Relaxed point defects in AgCd2GaTe4 (I-4)

Each is one defect in a periodic cell, named by the atoms that it adds and removes. Nearby atoms may have rearranged, and its site needn't be the most stable one. Unless it was free, the lattice is the bulk crystal's, which may come from another functional.

One Cd vacancy (Ag8Cd15Ga8Te32), relaxed in r2SCAN+rVV10:
63
Lattice="-12.7386 0 0 0 -12.7386 0 19.1079 19.1079 12.7497" pbc="T T T"
Cd -9.556 -9.538 0.009
Ag 0 -6.369 0
Cd -3.182 -3.2 0.009
Ag -6.369 0 0
Ag 0 0 0.039
Te -4.712 -7.835 1.632
Te -8.027 -4.904 1.632
Te -4.701 -1.477 1.645
Te -8.038 1.477 1.645
Te 1.623 -7.874 1.672
Te -1.623 -4.865 1.672
Te 1.661 -1.494 1.652
Te -1.661 1.494 1.652
Ga -3.154 -6.383 3.202
Ga 3.154 -6.355 3.202
Cd -6.377 -3.179 3.194
Ga -3.129 -0.054 3.244
Ga 3.129 0.054 3.244
Cd -6.362 3.179 3.194
Cd -0.081 -3.078 3.301
Cd 0.081 3.078 3.301
Te 4.644 -1.536 4.75
Te -4.644 1.536 4.75
Te -4.633 -4.821 4.752
Te 1.703 -4.798 4.767
Te -1.703 4.798 4.767
Te 4.633 4.821 4.752
Te -1.531 -1.277 4.896
Te 1.531 1.277 4.896
Ag -3.071 -3.09 6.262
Ag 3.071 3.09 6.262
Cd 6.369 0 6.369
Cd 0 6.369 6.381
Cd 6.369 6.369 6.375
Ag 9.649 3.071 6.488
Ag 3.09 9.667 6.488
Te 11.461 1.531 7.854
Te 1.277 11.208 7.854
Te 4.798 1.703 7.983
Te 1.536 4.644 8
Te 7.918 4.633 7.998
Te 4.821 8.106 7.998
Te 11.203 8.095 8
Te 7.94 11.036 7.983
Cd 3.078 12.657 9.449
Cd 9.661 12.82 9.449
Ga 12.685 3.129 9.506
Ga 6.355 3.154 9.548
Ga 6.383 9.584 9.548
Ga 12.793 9.609 9.506
Cd 3.179 6.362 9.556
Cd 9.56 6.377 9.556
Te 4.904 4.712 11.118
Te 11.262 4.701 11.105
Te 7.835 8.027 11.118
Te 14.215 8.038 11.105
Te 4.865 11.115 11.078
Te 11.245 11.078 11.098
Te 7.874 14.362 11.078
Te 14.232 14.4 11.098
Cd 15.939 9.556 12.741
Ag 12.739 12.739 12.711
Cd 9.538 15.921 12.741
